Relaxed structures: Cd2SnSe4

In Cd2SnSe4, a fraction x of the Se atoms was replaced by S. Every composition used one cell of 7 atoms with 4 of these sites, and the atoms and the lattice relaxed.

Cd2SnSe4 (I-4), relaxed in PBEsol (VASP):
{"group": "I-4", "cell": {"a": 5.792, "c": 11.56}, "sites": [["Cd", "2a", 0, 0, 0], ["Cd", "2d", 0, 0.5, 0.75], ["Se", "8g", 0.21, 0.2745, 0.362], ["Sn", "2b", 0, 0, 0.5]]}

Cd2SnSe4 (I-4), relaxed in r2SCAN (VASP):
{"group": "I-4", "cell": {"a": 5.864, "c": 11.808}, "sites": [["Cd", "2a", 0, 0, 0], ["Cd", "2d", 0, 0.5, 0.75], ["Se", "8g", 0.2146, 0.2662, 0.3662], ["Sn", "2b", 0, 0, 0.5]]}

Cd2SnSe3S (P1), relaxed in PBEsol (VASP):
7
Lattice="-2.8515 2.8863 5.7537 2.8749 -2.8177 5.7313 2.8718 2.8381 -5.7196" pbc="T T T"
Se 1.684 1.289 -1.563
Cd -0.013 0.019 0.033
Se 1.325 4.063 1.652
Cd 2.904 0.062 2.861
Se 1.23 1.628 4.173
Sn 0.034 0.025 5.758
S 1.516 -1.21 7.235

Cd2SnSe3S (P1), relaxed in r2SCAN (VASP):
7
Lattice="-2.8899 2.9162 5.8699 2.9073 -2.8562 5.8486 2.9109 2.8772 -5.8399" pbc="T T T"
Se 1.677 1.35 -1.552
Cd -0.013 0.021 0.034
Se 1.387 4.137 1.632
Cd 2.942 0.063 2.915
Se 1.268 1.592 4.305
Sn 0.03 0.016 5.875
S 1.488 -1.25 7.341

Cd2SnSe2S2 (P1), relaxed in PBEsol (VASP):
7
Lattice="-2.8407 2.9007 5.7519 2.7999 -2.7909 5.677 2.8455 2.7957 -5.6974" pbc="T T T"
S 1.614 1.354 -1.467
Cd 0.009 0.023 -0.011
Sn 2.838 2.826 0.024
Se 1.277 4.028 1.649
Cd 2.866 0.04 2.847
Se 1.158 1.625 4.109
S 1.485 -1.203 7.177

Cd2SnSe2S2 (P1), relaxed in r2SCAN (VASP):
7
Lattice="-2.876 2.9267 5.8568 2.8355 -2.8338 5.7899 2.8802 2.8381 -5.8103" pbc="T T T"
S 1.61 1.41 -1.46
Cd 0.01 0.027 -0.011
Sn 2.869 2.856 0.02
Se 1.335 4.102 1.627
Cd 2.909 0.036 2.901
Se 1.197 1.586 4.234
S 1.458 -1.245 7.276

Cd2SnSeS3 (P1), relaxed in PBEsol (VASP):
7
Lattice="-2.8537 2.806 5.691 2.7697 -2.7581 5.6255 2.8779 2.7822 -5.6672" pbc="T T T"
S 1.603 1.305 -1.458
Cd 0.012 0.001 0.036
Sn 2.834 2.791 0
S 1.372 3.99 1.518
Cd 2.831 0.006 2.796
Se 1.131 1.587 4.053
S 1.443 -1.19 7.152

Cd2SnSeS3 (P1), relaxed in r2SCAN (VASP):
7
Lattice="-2.8814 2.8353 5.7905 2.8072 -2.8006 5.736 2.9048 2.824 -5.7731" pbc="T T T"
S 1.6 1.364 -1.45
Cd 0.015 0.004 0.036
Sn 2.861 2.825 0.001
S 1.422 4.064 1.502
Cd 2.871 -0.003 2.848
Se 1.174 1.553 4.175
S 1.422 -1.229 7.248

Cd2SnS4 (I-4), relaxed in HSE06 (VASP):
{"group": "I-4", "cell": {"a": 5.637, "c": 11.536}, "sites": [["Cd", "2a", 0, 0, 0], ["Cd", "2d", 0, 0.5, 0.75], ["S", "8g", 0.221, 0.2544, 0.3724], ["Sn", "2b", 0, 0, 0.5]]}

Cd2SnS4 (I-4), relaxed in PBEsol (VASP):
{"group": "I-4", "cell": {"a": 5.559, "c": 11.216}, "sites": [["Cd", "2a", 0, 0, 0], ["Cd", "2d", 0, 0.5, 0.75], ["S", "8g", 0.2144, 0.2657, 0.3668], ["Sn", "2b", 0, 0, 0.5]]}

Cd2SnS4 (I-4), relaxed in r2SCAN (VASP):
{"group": "I-4", "cell": {"a": 5.626, "c": 11.416}, "sites": [["Cd", "2a", 0, 0, 0], ["Cd", "2d", 0, 0.5, 0.75], ["S", "8g", 0.218, 0.2586, 0.3702], ["Sn", "2b", 0, 0, 0.5]]}
